Relaxed surfaces of LaZnGe (P63/mmc)

Miller indices refer to the conventional cell with roughly a = 4.3 Å, c = 17.1 Å. A slab's termination, or an adsorbate's site, needn't be the most stable one. Unless it was free, the lattice is the bulk crystal's, which may come from another functional.

A (10-14) slab (16 Ge, 16 La and 16 Zn atoms), relaxed in r2SCAN:
48
Lattice="4.3123 0 0 0 22.8323 0 0 0 25.4195" pbc="T T F"
Zn 2.156 4.333 8.193
Ge 0 9.896 8.155
Ge 2.156 15.621 8.214
Zn 0 21.366 8.232
La 2.156 12.125 8.443
La 0 17.819 8.422
La 2.156 0.802 8.506
La 0 6.588 8.476
Ge 2.156 20.233 8.812
Ge 0 3.267 8.954
Zn 0 14.68 8.967
Zn 2.156 9.116 9.106
Zn 0 1.532 10.735
Ge 2.156 7.23 10.769
Ge 0 13.031 10.838
Zn 2.156 18.833 10.888
La 2.156 4.062 11.322
La 0 21.182 11.263
La 0 9.753 11.368
La 2.156 15.45 11.363
Zn 2.156 12.093 11.661
Ge 0 17.836 11.67
Ge 2.156 0.875 11.793
Zn 0 6.659 11.908
Zn 2.156 21.902 13.512
Ge 0 4.854 13.627
Ge 2.156 10.725 13.749
Zn 0 16.468 13.759
La 0 1.667 14.098
La 0 13.112 14.056
La 2.156 18.808 14.052
La 2.156 7.379 14.156
Zn 0 9.728 14.531
Ge 2.156 15.53 14.581
Zn 2.156 4.197 14.684
Ge 0 21.331 14.651
Zn 0 19.445 16.313
Ge 2.156 2.462 16.466
Zn 2.156 13.881 16.453
Ge 0 8.328 16.608
La 0 4.927 16.913
La 2.156 21.973 16.944
La 2.156 10.743 16.998
La 0 16.436 16.976
Zn 0 1.396 17.226
Zn 2.156 7.195 17.188
Ge 0 12.94 17.206
Ge 2.156 18.665 17.265

A (11-28) slab (28 Ge, 28 La and 28 Zn atoms), relaxed in r2SCAN:
84
Lattice="7.4691 0 0 0 24.4069 0 0 0 25.187" pbc="T T F"
La 3.781 1.519 8.113
La 3.757 7.655 8.101
Ge 2.501 10.803 8.084
La 3.689 13.722 8.113
La 3.712 19.858 8.101
Ge 4.968 23.007 8.084
Ge 4.945 4.753 8.187
Ge 2.524 16.956 8.187
Zn 2.496 4.755 8.261
Zn 4.973 16.959 8.261
Zn 4.916 10.868 8.371
Zn 2.553 23.071 8.371
Ge 6.224 9.036 9.425
Ge 1.245 21.239 9.425
Ge 1.239 3.002 9.524
Zn 6.234 3.131 9.548
La 7.393 6.082 9.473
La 0.066 12.141 9.468
Ge 6.23 15.205 9.524
Zn 1.236 15.334 9.548
La 0.076 18.285 9.473
La 7.403 24.344 9.468
Zn 1.25 9.297 9.652
Zn 6.219 21.501 9.652
Zn 2.446 1.41 10.979
Ge 2.464 7.534 10.976
Zn 5.023 13.613 10.979
Ge 5.005 19.737 10.976
Ge 4.982 1.574 11.077
La 3.698 4.568 11.148
La 3.719 10.67 11.14
Ge 2.487 13.777 11.077
La 3.771 16.772 11.148
La 3.75 22.874 11.14
Zn 4.982 7.778 11.2
Zn 2.488 19.981 11.2
Zn 1.216 12.033 12.394
Zn 6.253 24.237 12.394
Ge 6.239 6.007 12.474
Ge 1.23 18.211 12.474
La 0 3.061 12.593
La 7.458 9.162 12.593
La 0 15.264 12.593
La 0.011 21.366 12.593
Ge 1.23 0.114 12.713
Ge 6.239 12.318 12.713
Zn 1.216 6.292 12.793
Zn 6.253 18.495 12.793
La 3.771 1.553 14.039
La 3.719 7.655 14.047
Zn 4.982 10.547 13.987
La 3.698 13.757 14.039
La 3.75 19.858 14.047
Zn 2.488 22.751 13.987
Ge 2.487 4.547 14.11
Ge 4.982 16.751 14.11
Zn 5.023 4.711 14.208
Ge 2.464 10.791 14.211
Zn 2.446 16.915 14.208
Ge 5.005 22.994 14.211
Zn 1.25 9.027 15.535
Zn 6.219 21.231 15.535
Zn 1.236 2.99 15.639
Zn 6.234 15.194 15.639
La 0.076 0.039 15.714
Ge 6.23 3.119 15.663
La 0.066 6.184 15.719
La 7.393 12.243 15.714
Ge 1.239 15.323 15.663
La 7.403 18.387 15.719
Ge 6.224 9.289 15.762
Ge 1.245 21.492 15.762
Zn 4.916 7.457 16.816
Zn 2.553 19.66 16.816
Zn 4.973 1.366 16.926
Zn 2.496 13.569 16.926
Ge 2.524 1.369 17
Ge 4.945 13.572 17
La 3.689 4.603 17.074
Ge 2.501 7.521 17.103
La 3.757 10.67 17.086
La 3.781 16.806 17.074
Ge 4.968 19.725 17.103
La 3.712 22.873 17.086

A (0001) slab (4 Ge, 4 La and 4 Zn atoms), relaxed in r2SCAN with the first 6 atoms held:
12
Lattice="4.3123 0 0 -2.1561 3.7345 0 0 0 31.0281" pbc="T T F"
La 0 0 12.137
Ge 2.156 1.245 14.148
Zn 0 2.49 14.574
La 0 0 16.454
Zn 0 2.49 18.333
Ge 2.156 1.245 18.76
La 0 0 7.89
Zn 2.156 1.245 9.609
Ge 0 2.49 10.092
La 0 0 20.889
Ge 0 2.49 22.624
Zn 2.156 1.245 22.968

A (10-13) slab (16 Ge, 16 La and 16 Zn atoms), relaxed in r2SCAN with the first 19 atoms held:
48
Lattice="4.3123 0 0 2.1561 20.5837 0 0 0 27.6707" pbc="T T F"
Ge 4.312 14.154 11.686
La 2.156 16.518 11.736
Ge 4.312 18.883 11.786
Ge 2.156 8.252 12.308
La 4.312 10.864 12.519
Zn 2.156 13.118 12.498
Zn 4.312 2.488 13.02
La 2.156 5.21 13.303
Zn 4.312 7.932 13.585
Zn 4.312 17.885 14.107
La 2.156 20.14 14.086
Ge 2.156 2.168 14.297
Ge 2.156 12.121 14.819
La 4.312 14.486 14.869
Ge 2.156 16.85 14.919
Ge 4.312 6.219 15.441
Zn 4.312 11.086 15.631
La 2.156 8.832 15.652
Zn 2.156 0.455 16.153
La 4.312 3.817 7.822
Zn 2.156 1.374 7.983
Ge 2.156 5.977 8.06
Ge 4.312 0.305 8.613
Ge 2.156 16.273 8.623
La 4.312 18.475 8.57
La 2.156 12.851 9.343
Ge 4.312 10.659 9.359
Zn 4.312 15.432 9.515
La 4.312 7.392 9.906
Zn 2.156 4.676 10.068
Zn 2.156 9.96 10.414
Zn 2.156 19.865 10.931
La 2.156 1.593 10.977
Ge 4.312 4.152 11.176
La 4.312 3.128 16.417
Zn 2.156 5.8 16.649
Zn 2.156 15.57 17.114
La 4.312 18.052 17.26
Ge 2.156 20.576 17.35
Ge 4.312 10.076 17.947
La 2.156 12.493 18.026
Ge 4.312 14.715 17.977
Ge 2.156 4.257 18.617
La 4.312 6.777 18.734
Zn 2.156 9.024 18.673
La 2.156 1.116 19.526
Zn 4.312 3.349 19.563
Zn 2.156 19.296 19.668
